Relaxed surfaces of Ta3CuGe2C (Fd-3m)

Miller indices refer to the conventional cell with roughly a = 11.6 Å. A slab's termination, or an adsorbate's site, needn't be the most stable one. Unless it was free, the lattice is the bulk crystal's, which may come from another functional.

A (111) slab (8 C, 8 Cu, 16 Ge and 24 Ta atoms), relaxed in r2SCAN with the first 18 atoms held:
56
Lattice="8.2225 0 0 -4.1112 7.1209 0 0 0 28.3272" pbc="T T F"
Ge -2.056 4.193 12.709
Ge -3.564 6.805 12.709
Ge -0.547 6.805 12.709
Ta -0.473 2.101 12.939
Ta 4.584 2.101 12.939
Ta 2.056 6.48 12.939
Ge 2.056 3.56 13.156
Cu 2.056 1.187 14.164
C 6.167 1.187 14.164
Cu 0 4.747 14.164
Cu 4.111 4.747 14.164
Ge -2.056 5.934 15.172
Ta 4.584 0.273 15.389
Ta 7.75 0.273 15.389
Ta 6.167 3.015 15.389
Ge 0.547 2.69 15.619
Ge 3.564 2.69 15.619
Ge 2.056 5.302 15.619
Cu 4.182 0.041 7.844
Cu 8.152 0.041 7.844
Cu 6.167 3.479 7.844
Ge 6.167 1.187 8.153
Ge 2.056 0.534 8.727
Ge -0.565 5.073 8.727
Ge 4.676 5.073 8.727
Ta 0.604 2.722 8.831
Ta 3.507 2.722 8.831
Ta 2.056 5.236 8.831
Ta 4.617 0.292 10.399
Ta 7.717 0.292 10.399
Ta 6.167 2.977 10.399
C 0.005 2.377 10.792
C 4.106 2.377 10.792
Cu -2.056 5.934 10.773
C 2.056 5.928 10.792
Ta 2.056 1.671 11.267
Ta 0.42 4.505 11.267
Ta 3.692 4.505 11.267
Ta 2.056 0.632 17.071
Ta -0.481 5.025 17.071
Ta 4.592 5.025 17.071
Cu 2.056 3.56 17.38
C -2.056 3.562 17.533
C -4.109 7.12 17.533
C -0.002 7.12 17.533
Ta -0.461 2.107 17.996
Ta 4.572 2.107 17.996
Ta 2.056 6.467 17.996
Ge 2.056 1.968 19.432
Ge 0.677 4.357 19.432
Ge 3.435 4.357 19.432
Ta -2.056 4.229 19.545
Ta -3.532 6.787 19.545
Ta -0.579 6.787 19.545
Ge 6.167 1.187 19.986
C -2.056 5.934 20.668

A (100) slab (8 C, 8 Cu, 16 Ge and 24 Ta atoms), relaxed in r2SCAN:
56
Lattice="8.2225 0 0 0 8.2225 0 0 0 26.5283" pbc="T T F"
Ta 3.85 2.524 7.779
Ta 0.261 5.699 7.779
Ge 6.139 1.359 8.324
Ge 6.195 6.863 8.324
Ta 6.167 4.111 8.518
Ge 1.713 1.626 8.721
Ge 2.398 6.597 8.721
C 0.053 4.012 8.853
C 4.058 4.21 8.853
Cu 4.18 0 9.091
Cu 8.153 0 9.091
Ta 2.056 4.111 9.684
Ta 7.732 2.488 10.283
Ta 4.602 5.735 10.283
Ta 4.633 2.515 10.376
Ta 7.701 5.708 10.376
Ta 6.167 0 11.176
Ge 3.449 0.033 11.405
Ge 0.663 8.189 11.405
Cu 2.044 2.121 11.817
C 6.199 2.059 11.811
Cu 2.067 6.102 11.817
C 6.135 6.164 11.811
Ge 0.543 4.093 12.166
Ge 3.568 4.129 12.166
Ta 6.167 4.111 12.608
Ta 4.614 1.575 13.275
Ta 7.742 1.553 13.254
Ta 7.72 6.648 13.275
Ta 4.592 6.67 13.254
Ta 2.056 0 13.92
Ge 2.074 2.598 14.362
Ge 2.038 5.624 14.362
C 4.108 0.032 14.718
Cu 0.065 4.123 14.711
Cu 4.046 4.1 14.711
C 0.003 8.191 14.718
Ge 6.2 2.718 15.124
Ge 6.134 5.504 15.124
Ta 6.167 0 15.352
Ta 0.459 1.534 16.153
Ta 3.679 1.565 16.245
Ta 0.432 6.657 16.245
Ta 3.652 6.688 16.153
Ta 2.056 4.111 16.844
Cu 6.167 1.986 17.437
Cu 6.167 6.236 17.437
C 2.155 2.109 17.676
C 1.957 6.114 17.676
Ge 4.541 3.769 17.807
Ge 7.792 4.454 17.807
Ta 2.056 0 18.01
Ge 7.526 0.028 18.204
Ge 4.808 8.195 18.204
Ta 0.468 2.317 18.75
Ta 3.643 5.906 18.75

A (110) slab (12 C, 12 Cu, 24 Ge and 36 Ta atoms), relaxed in r2SCAN with the first 32 atoms held:
84
Lattice="8.2225 0 0 0 11.6283 0 0 0 28.3287" pbc="T T F"
Cu 2.056 2.907 12.109
C 6.167 2.907 12.109
C 2.056 8.721 12.109
Cu 6.167 8.721 12.109
Ta 4.584 4.361 12.581
Ta 7.75 4.361 12.581
Ta 0.473 7.268 12.581
Ta 3.639 7.268 12.581
Ge 2.056 0.387 12.656
Ge 6.167 11.241 12.656
Cu 0 0 14.164
Cu 4.111 0 14.164
Ta 6.167 2.122 14.164
Ge 0.547 2.52 14.164
Ge 3.564 2.52 14.164
Ta 2.056 5.029 14.164
C 0 5.814 14.164
C 4.111 5.814 14.164
Ta 6.167 6.599 14.164
Ge 4.659 9.108 14.164
Ge 7.675 9.108 14.164
Ta 2.056 9.506 14.164
Ge 2.056 0.387 15.672
Ta 4.584 4.361 15.747
Ta 7.75 4.361 15.747
Ta 0.473 7.268 15.747
Ta 3.639 7.268 15.747
Ge 6.167 11.241 15.672
Cu 2.056 2.907 16.22
C 6.167 2.907 16.22
C 2.056 8.721 16.22
Cu 6.167 8.721 16.22
Ge 2.056 0.578 7.287
Ge 6.167 10.957 7.462
C 6.167 2.739 8.151
C 2.056 8.884 8.152
Cu 2.056 2.643 8.342
Ta 4.674 1.392 8.481
Ta 7.659 1.392 8.481
Ta 0.572 10.262 8.485
Ta 3.539 10.262 8.485
Ge 4.774 8.29 9.934
Ge 7.56 8.29 9.934
Ge 0.58 3.415 9.993
Ge 3.531 3.415 9.993
Ta 6.167 3.558 10.006
Ta 2.056 8.091 10.003
C 4.129 11.619 10.037
C 8.205 11.619 10.037
Ta 2.056 0.654 10.099
Ta 6.167 10.783 10.089
Cu 4.122 5.87 10.263
Cu 8.212 5.87 10.263
Ge 2.056 5.415 11.465
Ge 6.167 6.229 11.478
Ta 4.586 1.474 11.594
Ta 7.748 1.474 11.594
Ta 0.477 10.135 11.615
Ta 3.634 10.135 11.615
Ta 0.414 10.148 16.637
Ta 3.698 10.148 16.637
Ta 4.52 1.472 16.657
Ta 7.813 1.472 16.657
Ge 6.167 6.229 16.847
Ge 2.056 5.42 16.869
Cu 4.123 5.86 18.055
Cu 8.211 5.86 18.055
Ta 2.056 0.796 18.192
Ta 2.056 8.209 18.241
C 4.132 11.62 18.216
C 8.202 11.62 18.216
Ta 6.167 3.397 18.25
Ta 6.167 10.635 18.264
Ge 0.54 3.443 18.437
Ge 3.571 3.443 18.437
Ge 4.713 8.263 18.456
Ge 7.621 8.263 18.456
Ta 4.654 1.364 19.704
Ta 7.679 1.364 19.704
Ta 0.597 10.288 19.687
Ta 3.515 10.288 19.687
Cu 2.056 2.64 20.058
Ge 6.167 11.148 20.844
Ge 2.056 0.517 20.977

A (111) slab (8 C, 8 Cu, 16 Ge and 24 Ta atoms), relaxed in r2SCAN with the first 21 atoms held:
56
Lattice="8.2225 0 0 -4.1112 7.1209 0 0 0 27.3194" pbc="T T F"
Ta -2.056 4.106 11.26
Ta -3.639 6.848 11.26
Ta -0.473 6.848 11.26
Ge -0.547 2.058 12.709
Ge 4.659 2.058 12.709
Ge 2.056 6.566 12.709
Ta 2.056 1.733 12.939
Ta 0.473 4.474 12.939
Ta 3.639 4.474 12.939
Ge -2.056 5.934 13.156
Cu 0 0 14.164
Cu 4.111 0 14.164
Cu -2.056 3.56 14.164
C 2.056 3.56 14.164
Ge 6.167 1.187 15.172
Ta 0.473 2.646 15.389
Ta 3.639 2.646 15.389
Ta 2.056 5.388 15.389
Ge 2.056 0.555 15.619
Ge -0.547 5.063 15.619
Ge 4.659 5.063 15.619
C -2.056 5.934 7.665
Cu 0.045 2.4 7.865
Cu 4.066 2.4 7.865
Cu 2.056 5.882 7.865
Ge 2.056 3.56 8.03
Ta 2.056 0.551 8.703
Ta -0.55 5.065 8.703
Ta 4.662 5.065 8.703
Ge 4.724 0.354 8.865
Ge 7.61 0.354 8.865
Ge 6.167 2.853 8.865
Ta 0.569 2.702 10.435
Ta 3.543 2.702 10.435
Ta 2.056 5.278 10.435
C 2.056 1.165 10.771
Cu 6.167 1.187 10.831
C -0.019 4.758 10.771
C 4.13 4.758 10.771
Ta 4.544 0.25 17.012
Ta 7.79 0.25 17.012
Ta 6.167 3.061 17.012
Cu -2.056 5.934 17.413
C 0.008 2.378 17.504
C 4.103 2.378 17.504
C 2.056 5.925 17.504
Ta 2.056 1.68 18.043
Ta 0.427 4.5 18.043
Ta 3.684 4.5 18.043
Ta -0.616 2.018 19.436
Ta 4.727 2.018 19.436
Ta 2.056 6.645 19.436
Ge -2.056 4.291 19.492
Ge -3.478 6.755 19.492
Ge -0.633 6.755 19.492
Ge 2.056 3.56 19.946

A (331) slab (16 C, 16 Cu, 32 Ge and 48 Ta atoms), relaxed in r2SCAN with the first 48 atoms held:
112
Lattice="8.2225 0 0 4.1112 17.9205 0 0 0 28.1934" pbc="T T F"
Ta 10.278 11.139 11.893
Ta 4.584 17.812 11.947
Ta 7.75 17.812 11.947
Ge 4.659 10.752 11.984
Ge 7.675 10.752 11.984
Ge 2.056 1.917 12.517
Ta 6.167 8.31 12.56
Ge 6.167 1.164 12.695
C 4.111 7.545 12.74
C 8.222 7.545 12.74
C 6.167 16.506 12.74
Cu 10.278 16.506 12.74
Ge 10.278 13.927 12.785
Ta 2.056 6.781 12.92
Ge 6.167 13.174 12.963
Ge 3.564 4.339 13.496
Ge 8.77 4.339 13.496
Ta 4.584 15.199 13.534
Ta 7.75 15.199 13.534
Ta 6.167 3.952 13.587
Ta 3.639 9.323 13.948
Ta 8.695 9.323 13.948
Cu 4.111 1.886 14.074
Cu 8.222 1.886 14.074
Cu 6.167 10.847 14.074
C 10.278 10.847 14.074
Ta 3.639 12.37 14.201
Ta 8.695 12.37 14.201
Ta 4.584 6.494 14.614
Ta 7.75 6.494 14.614
Ta 6.167 17.742 14.561
Ge 8.77 17.354 14.652
Ge 11.786 17.354 14.652
Ge 6.167 8.519 15.185
Ta 10.278 14.912 15.228
Cu 2.056 5.188 15.408
C 6.167 5.188 15.408
Ge 2.056 7.766 15.363
C 4.111 14.148 15.408
C 8.222 14.148 15.408
Ge 2.056 2.609 15.453
Ge 6.167 1.856 15.631
Ta 6.167 13.383 15.588
Ta 4.584 3.881 16.201
Ta 7.75 3.881 16.201
Ge 4.659 10.941 16.164
Ge 7.675 10.941 16.164
Ta 10.278 10.554 16.255
Ge 2.057 0.994 7.436
Ge 10.278 17.725 7.531
Ta 4.694 1.908 8.352
Ta 7.639 1.908 8.352
C 6.167 15.793 8.869
Ta 4.65 17.167 8.871
Ta 7.684 17.166 8.871
Cu 10.278 15.903 8.992
Ge 3.477 4.118 9.129
Ge 8.857 4.117 9.127
Cu 4.194 6.392 9.121
Cu 8.141 6.392 9.122
Ta 6.167 4.255 9.271
Ge 6.168 7.474 9.788
Ta 2.056 1.839 9.903
C 4.097 0.954 10.097
C 8.237 0.955 10.097
Ge 2.056 6.607 10.112
Ta 6.167 0.265 10.318
Cu 6.167 9.736 10.421
Ta 6.167 15.401 10.843
Ge 8.804 15.549 10.807
Ge 11.753 15.548 10.807
Ta 3.494 8.613 11.027
Ta 8.84 8.612 11.027
Ta 4.553 2.762 11.323
Ta 7.781 2.762 11.322
Cu 2.055 4.299 11.439
C 6.167 4.263 11.369
Ta 4.65 5.793 11.586
Ta 7.683 5.793 11.587
Cu 4.123 13.232 11.637
Cu 8.21 13.233 11.637
Cu 4.12 8.413 16.515
Cu 8.214 8.414 16.515
Ta 4.601 15.911 16.626
Ta 7.732 15.911 16.626
Cu 10.278 17.445 16.592
C 6.167 17.436 16.779
Ta 0.489 1.053 16.881
Ta 3.623 1.053 16.88
Ta 3.53 13.133 17.216
Ta 8.804 13.133 17.216
Ta 6.167 6.15 17.298
Ge 3.488 6.157 17.48
Ge 8.846 6.157 17.48
Ta 2.055 3.696 17.817
C 10.278 11.879 17.827
Cu 6.167 12.04 17.756
Ge 10.278 15.263 17.959
C 4.117 2.815 18.054
C 8.217 2.815 18.054
Ta 6.167 1.885 18.243
Ge 6.166 14.389 18.286
Ge 8.874 17.476 18.822
Ge 11.682 17.476 18.822
Ta 6.168 17.344 18.924
Ta 4.671 4.48 19.158
Ta 7.661 4.48 19.157
Ta 0.571 1.837 19.859
Ta 3.541 1.836 19.858
Ge 2.057 4.087 20.397
C 2.055 0.594 20.563
Ge 6.166 2.871 20.692

A (311) slab (12 C, 12 Cu, 24 Ge and 36 Ta atoms), relaxed in r2SCAN with the first 46 atoms held:
84
Lattice="8.2225 0 0 -4.1112 13.6354 0 0 0 28.3385" pbc="T T F"
Ge 2.056 8.637 11.656
Ta -2.056 11.491 11.706
Ta 0.473 13.208 11.776
Ta 3.639 13.208 11.776
Ge 0.547 2.314 11.89
Ge 3.564 2.314 11.89
Ta 6.167 2.144 12.25
Cu 2.056 4.339 12.416
C 6.167 4.339 12.416
C 0 11.156 12.416
C 4.111 11.156 12.416
Ta 6.167 6.533 12.582
Ge 0.547 6.363 12.943
Ge 3.564 6.363 12.943
Ta -0.473 9.105 13.056
Ta 4.584 9.105 13.056
Ta 2.056 10.821 13.126
Ge 2.056 0.04 13.176
Ta -0.473 4.146 13.932
Ta 4.584 4.146 13.932
Ge 2.056 13.346 13.876
Cu 0 1.24 14.169
Cu 4.111 1.24 14.169
C -2.056 8.057 14.169
Cu 2.056 8.057 14.169
Ta -0.473 11.968 14.406
Ta 4.584 11.968 14.406
Ge 2.056 2.769 14.462
Ge 6.167 2.439 15.162
Ta 2.056 5.293 15.212
Ta -0.473 7.01 15.283
Ta 4.584 7.01 15.283
Ge 0.547 9.752 15.396
Ge 3.564 9.752 15.396
Ta -2.056 9.582 15.756
C 0 4.958 15.922
C 4.111 4.958 15.922
C -2.056 11.776 15.922
Cu 2.056 11.776 15.922
Ta 2.056 0.335 16.089
Ge 4.659 0.165 16.449
Ge 7.675 0.165 16.449
Ta 0.473 2.907 16.562
Ta 3.639 2.907 16.562
Ta 6.167 4.624 16.633
Ge 2.056 7.478 16.682
Ge 6.167 1.262 7.503
Ta 6.167 3.769 8.534
C 0.068 3.636 9.058
C 4.043 3.636 9.058
Ta 2.056 12.668 9.291
Ge -3.418 12.552 9.365
Ge -0.693 12.552 9.365
Ta -0.468 1.598 9.554
Ta 4.579 1.598 9.554
Ge 6.167 6.407 9.593
Ta 2.056 3.309 9.826
Ta 0.578 10.513 10.518
Ta 3.534 10.513 10.518
Cu 2.056 0.671 10.567
C 6.167 0.608 10.679
Ge -2.056 9.008 10.724
Ta -0.515 4.528 10.877
Ta 4.626 4.528 10.877
Cu -0.13 7.488 10.871
Cu 4.242 7.488 10.871
Ta -0.551 11.582 17.391
Ta 4.662 11.582 17.391
Cu -0.114 8.63 17.483
Cu 4.226 8.63 17.483
Cu 6.167 1.871 17.574
Ge -2.056 7.155 17.619
C 2.056 1.848 17.651
Ta 0.529 5.612 17.896
Ta 3.583 5.612 17.896
Ta 0.606 0.724 18.669
Ta 3.506 0.724 18.669
Ge -2.056 9.756 18.764
Ge -0.634 3.244 19.093
Ge 4.745 3.244 19.093
Ta 2.056 3.428 19.065
Cu 6.167 5.21 19.115
C 2.056 5.415 19.253
Ge -2.056 12.375 19.494

A (211) slab (20 C, 20 Cu, 40 Ge and 60 Ta atoms), relaxed in r2SCAN with the first 69 atoms held:
140
Lattice="8.2225 0 0 0 20.1409 0 0 0 29.2282" pbc="T T F"
Cu 0 6.714 11.643
Cu 4.111 6.714 11.643
C 0 16.784 11.643
C 4.111 16.784 11.643
Ta 0.473 9.617 11.915
Ta 3.639 9.617 11.915
Ta 0.473 14.652 11.915
Ta 3.639 14.652 11.915
Ge 0.547 1.455 11.959
Ge 3.564 1.455 11.959
Ge 6.167 8.169 12.197
Ta 6.167 1.225 12.284
Ta 6.167 16.331 12.284
Cu 2.056 3.357 12.829
C 6.167 3.357 12.829
Ge 2.056 7.722 12.829
C 2.056 13.427 12.829
Cu 6.167 13.427 12.829
Ge 2.056 19.133 12.829
Ta 6.167 5.489 13.375
Ta 6.167 10.524 13.375
Ge 6.167 18.686 13.462
Ge 0.547 5.259 13.7
Ge 3.564 5.259 13.7
Ta 0.473 12.202 13.743
Ta 3.639 12.202 13.743
Ta 0.473 17.237 13.743
Ta 3.639 17.237 13.743
Cu 0 0 14.016
Cu 4.111 0 14.016
C 0 10.07 14.016
C 4.111 10.07 14.016
Ta 4.584 2.903 14.289
Ta 7.75 2.903 14.289
Ta 4.584 7.939 14.289
Ta 7.75 7.939 14.289
Ge 4.659 14.882 14.332
Ge 7.675 14.882 14.332
Ge 2.056 1.455 14.571
Ta 2.056 9.617 14.657
Ta 2.056 14.652 14.657
Ge 6.167 1.008 15.203
Cu 2.056 6.714 15.203
C 6.167 6.714 15.203
Ge 6.167 12.419 15.203
C 2.056 16.784 15.203
Cu 6.167 16.784 15.203
Ta 2.056 3.81 15.749
Ta 2.056 18.916 15.749
Ge 2.056 11.972 15.835
Ta 4.584 5.489 16.117
Ta 7.75 5.489 16.117
Ta 4.584 10.524 16.117
Ta 7.75 10.524 16.117
Ge 4.659 18.686 16.074
Ge 7.675 18.686 16.074
C 0 3.357 16.39
C 4.111 3.357 16.39
Cu 0 13.427 16.39
Cu 4.111 13.427 16.39
Ta 0.473 1.225 16.663
Ta 3.639 1.225 16.663
Ge 0.547 8.169 16.706
Ge 3.564 8.169 16.706
Ta 0.473 16.331 16.663
Ta 3.639 16.331 16.663
Ge 6.167 14.882 16.944
Ta 6.167 2.903 17.031
Ta 6.167 7.939 17.031
Ge 6.167 1.189 7.473
C 6.167 16.887 8.288
Ta 6.167 18.908 8.729
Ta 6.167 3.502 8.899
Ge 0.739 18.764 8.917
Ge 3.372 18.764 8.917
C 0.028 3.212 9.361
C 4.084 3.212 9.361
Ge 2.056 14.983 9.436
Ta 4.573 1.173 9.593
Ta 7.761 1.173 9.593
Cu 0.105 13.63 9.589
Cu 4.006 13.63 9.589
Ta 4.651 16.465 9.563
Ta 7.683 16.465 9.563
Ta 2.056 2.866 10.064
Ge 6.167 5.854 10.385
Ge 6.167 14.379 10.402
Cu 2.056 0.073 10.488
C 6.167 20.097 10.478
C 2.056 10.107 10.71
Cu 6.167 10.122 10.805
Ge 2.056 5.325 11.022
Ta 2.056 17.189 11.013
Ta 2.056 12.086 11.108
Ge 4.713 11.99 11.237
Ge 7.62 11.99 11.237
Ta 4.59 3.877 11.364
Ta 7.743 3.877 11.364
Ta 4.591 18.857 11.364
Ta 7.743 18.857 11.364
Cu 6.167 0.015 17.492
Cu 2.056 10.088 17.463
C 6.167 10.077 17.561
Ge 2.056 14.431 17.551
C 2.056 20.117 17.588
Ge 2.056 5.772 17.874
Ta 6.167 12.275 17.963
Ta 6.167 17.273 18.041
Ta 0.596 3.614 18.387
Ta 3.516 3.614 18.387
Ge 6.167 5.289 18.41
Ge 0.573 11.861 18.536
Ge 3.539 11.861 18.536
Cu 4.22 6.743 18.571
Cu 8.114 6.743 18.571
Ta 0.426 18.93 18.551
Ta 3.685 18.93 18.551
C 0.007 16.769 18.735
C 4.104 16.769 18.735
Ta 4.512 14.61 18.952
Ta 7.822 14.61 18.952
Ta 4.851 9.663 19.148
Ta 7.483 9.663 19.148
Ta 2.056 1.271 19.189
Ge 4.675 1.332 19.27
Ge 7.658 1.332 19.27
Ta 2.056 16.295 19.468
Cu 6.167 3.19 19.559
Cu 2.056 13.431 19.801
C 6.167 13.463 19.791
Ge 6.167 7.52 20.041
Ge 6.167 19.199 19.991
Ta 4.698 17.052 20.681
Ta 7.635 17.052 20.681
Ge 2.056 18.684 20.676
Ta 4.845 12.17 20.753
Ta 7.489 12.17 20.753
Ta 6.167 14.787 21.405
Ge 0.67 14.748 21.512
Ge 3.441 14.748 21.512

A (511) slab (20 C, 20 Cu, 40 Ge and 60 Ta atoms), relaxed in r2SCAN with the first 72 atoms held:
140
Lattice="8.2225 0 0 -4.1112 21.3626 0 0 0 28.4854" pbc="T T F"
Ge 0.547 3.059 11.701
Ge 3.564 3.059 11.701
Ta 6.167 7.335 11.692
Ta -0.473 9.949 11.737
Ta 4.584 9.949 11.737
Ge 2.056 14.268 11.85
Cu 2.056 5.143 11.888
C 6.167 5.143 11.888
Cu 0 15.824 11.888
Cu 4.111 15.824 11.888
Ge -2.056 17.381 11.926
Ta 4.584 0.336 12.039
Ta 7.75 0.336 12.039
Ta 6.167 2.951 12.084
Ge 0.547 7.226 12.075
Ge 3.564 7.226 12.075
Ta -2.056 19.994 12.251
Ta -0.473 12.996 12.598
Ta 4.584 12.996 12.598
Ge 2.056 17.17 12.671
Cu 2.056 9.099 13.007
C 6.167 9.099 13.007
C 0 19.78 13.007
C 4.111 19.78 13.007
Ge 2.056 1.028 13.343
Ta -0.473 5.202 13.415
Ta 4.584 5.202 13.415
Ta 2.056 19.567 13.762
Ge 0.547 10.972 13.939
Ge 3.564 10.972 13.939
Ta -2.056 15.247 13.93
Ta -0.473 17.861 13.975
Ta 4.584 17.861 13.975
Ge 6.167 0.817 14.088
Cu 0 2.374 14.126
Cu 4.111 2.374 14.126
C -2.056 13.055 14.126
Cu 2.056 13.055 14.126
Ge 2.056 3.93 14.164
Ta -0.473 8.249 14.277
Ta 4.584 8.249 14.277
Ta -2.056 10.863 14.322
Ge 0.547 15.138 14.313
Ge 3.564 15.138 14.313
Ta 2.056 6.543 14.489
Ta -3.639 20.908 14.836
Ta -0.473 20.908 14.836
Ge 6.167 3.719 14.909
C 0 6.33 15.245
C 4.111 6.33 15.245
C -2.056 17.011 15.245
Cu 2.056 17.011 15.245
Ge 2.056 8.94 15.581
Ta -0.473 13.114 15.653
Ta 4.584 13.114 15.653
Ta 6.167 6.116 16
Ta 2.056 1.796 16.167
Ta 0.473 4.411 16.212
Ta 3.639 4.411 16.212
Ge 0.547 18.884 16.177
Ge 3.564 18.884 16.177
Ge 6.167 8.729 16.326
Cu 0 10.286 16.364
Cu 4.111 10.286 16.364
Ge 2.056 11.842 16.402
C -2.056 20.967 16.364
Cu 2.056 20.967 16.364
Ta -0.473 16.161 16.515
Ta 4.584 16.161 16.515
Ge 4.659 1.688 16.551
Ge 7.675 1.688 16.551
Ta -2.056 18.775 16.56
Ge 6.167 1.33 7.538
Ge -0.863 12.785 7.683
Ge 4.975 12.785 7.683
Ta 6.167 3.969 8.125
C 0.064 3.934 8.668
C 4.047 3.934 8.668
Ge 6.167 6.74 8.772
Ta 0.612 11.045 8.986
Ta 3.5 11.045 8.986
Ta 4.573 2.035 9.532
Ta 7.761 2.035 9.532
Ta 2.056 3.741 9.492
Ge 6.167 9.423 9.477
Ta 2.056 20.824 9.519
Ta 0.589 13.599 9.745
Ta 3.522 13.599 9.745
Ge -3.472 20.786 9.717
Ge -0.64 20.786 9.717
C 2.056 18.744 9.81
Cu -0.112 7.967 9.854
Cu 4.224 7.967 9.854
Cu -2.056 18.83 9.969
Ge 2.056 9.103 10.113
Ta -2.056 12.03 10.123
Ta -0.518 5.091 10.345
Ta 4.629 5.091 10.345
Cu 2.056 1.242 10.641
C 6.167 1.18 10.766
C 0.021 11.857 10.816
C 4.09 11.857 10.816
Ge -2.056 14.614 10.947
Ta 0.547 18.768 11.15
Ta 3.564 18.768 11.15
Ta 2.056 11.548 11.63
Ta 2.056 14.486 16.758
Ta 0.495 7.373 17.063
Ta 3.616 7.373 17.063
Ge -2.056 11.518 17.216
Cu 6.167 3.589 17.386
C 2.056 3.638 17.491
C 0.007 14.243 17.481
C 4.105 14.243 17.481
Ta -3.559 21.016 17.843
Ta -0.552 21.016 17.843
Ta 2.056 9.756 18.16
Ta -2.056 14.19 18.205
Cu 6.167 7.218 18.296
Ta 0.447 12.287 18.404
Ta 3.665 12.287 18.404
Cu -0.085 18.192 18.45
Cu 4.197 18.192 18.45
Ta 2.056 5.594 18.518
Ta 0.598 2.71 18.631
Ta 3.514 2.71 18.631
Ge -0.624 5.26 18.614
Ge 4.735 5.26 18.614
C 2.056 7.697 18.603
Ge -2.056 16.747 18.751
Ge 2.056 17.544 19.122
Ta 0.613 15.316 19.162
Ta 3.498 15.316 19.162
C 2.056 11.354 19.548
Ge -2.056 19.415 19.467
Cu -2.056 11.919 19.559
Ge 2.056 0.855 19.712
Ta 2.056 13.11 20.562
Ge -0.624 13.508 20.645
Ge 4.736 13.508 20.645

A (210) slab (16 C, 16 Cu, 32 Ge and 48 Ta atoms), relaxed in r2SCAN with the first 64 atoms held:
112
Lattice="11.6283 0 0 -5.8142 13.0009 0 0 0 28.9396" pbc="T T F"
Ge -3.294 9.62 11.697
Ta 1.454 4.251 11.817
Ta 4.361 0.949 11.922
C 2.907 2.6 11.87
Cu 8.721 2.6 11.87
C 0 9.101 11.87
Cu 5.814 9.101 11.87
Ge 3.294 8.581 12.043
Ta 7.268 0.052 12.221
Ge 6.201 2.773 12.389
Ta 0.785 7.15 12.52
Ta 7.936 7.15 12.52
Ge 6.201 11.528 12.65
Ta 1.454 1.248 12.819
Ge 3.294 5.72 12.997
Ta 10.175 0.351 13.117
C 0 5.2 13.17
Cu 5.814 5.2 13.17
Ta 1.454 10.05 13.222
Cu -2.907 11.701 13.17
C 2.907 11.701 13.17
Ge 8.334 4.681 13.343
Ta -1.454 9.153 13.521
Ge -0.387 11.874 13.689
Ta -0.785 3.25 13.82
Ta 3.692 3.25 13.82
Ge 5.427 7.627 13.95
Ta 4.361 10.348 14.119
Ge 8.334 1.819 14.297
Ta 7.268 9.452 14.418
C 0 1.3 14.47
Cu 5.814 1.3 14.47
Ta -1.454 6.149 14.522
C -2.907 7.801 14.47
Cu 2.907 7.801 14.47
Ge 3.294 0.781 14.643
Ta 1.454 5.253 14.821
Ge 0.387 7.974 14.989
Ta -5.029 12.351 15.12
Ta 2.122 12.351 15.12
Ge 6.201 3.727 15.251
Ta 7.268 6.448 15.419
Ge -2.52 10.92 15.597
Ta 4.361 5.552 15.718
Ta 1.454 2.249 15.822
C 2.907 3.9 15.77
Cu 8.721 3.9 15.77
Cu 0 10.401 15.77
C 5.814 10.401 15.77
Ge 2.52 9.881 15.943
Ta 10.175 1.352 16.121
Ge -0.387 4.073 16.289
Ta -2.122 8.451 16.42
Ta 5.029 8.451 16.42
Ge -0.387 12.828 16.551
Ta 4.361 2.548 16.719
Ge 2.52 7.02 16.897
Ta 7.268 1.651 17.018
Cu 2.907 0 17.07
C 8.721 0 17.07
Cu 0 6.5 17.07
C 5.814 6.5 17.07
Ta 4.361 11.35 17.122
Ge -2.52 5.981 17.243
Ge 6.475 0.935 7.55
C 3.248 1.466 8.183
Ta 4.694 2.887 8.208
Ge -0.67 10.288 8.756
Ge 2.587 4.682 8.985
Ta -1.433 12.978 9.012
Ta 1.397 12.055 9.289
Cu 0.327 3.984 9.537
C 5.984 3.95 9.473
C 2.704 10.418 9.46
Ge 0.533 6.391 9.84
Ta 2.328 2.009 9.879
Ta 6.643 1.937 9.98
Ta 1.283 9.141 10.133
Ge 9.188 0.636 10.324
C 8.661 6.376 10.587
C -0.01 12.96 10.597
Ta -1.513 7.936 10.71
Ge -3.375 12.377 10.715
Cu 0.027 0.061 10.796
Cu 2.789 6.478 10.761
Ta 4.349 3.942 10.881
Ta 7.311 4.772 10.868
Ge -0.478 2.41 11.178
Ta 3.544 11.087 11.156
Ta -0.91 10.998 11.254
Ta -1.402 5.205 11.514
Ta -4.403 10.282 17.314
Ta 2.314 4.49 17.686
Ta 6.603 4.552 17.67
Ge 0.461 0.086 17.772
Ta 1.513 11.677 18.012
Cu 0.051 2.461 18.14
Cu 3.025 9.1 18.186
C 5.828 2.632 18.332
Ta 7.199 7.559 18.254
Ge 9.288 3.073 18.439
Ta 4.463 6.392 18.643
Ge 2.472 1.951 18.733
Ta 5.012 0.79 18.923
Ta 9.326 0.459 19.002
Ge 5.372 9.344 19.025
Ta 4.398 3.725 19.417
Cu 8.462 5.134 19.376
Ge 3.434 10.915 19.819
Ta 7.166 2.621 19.897
Ge 7.049 0.051 20.289
Ge 6.324 5.291 20.376
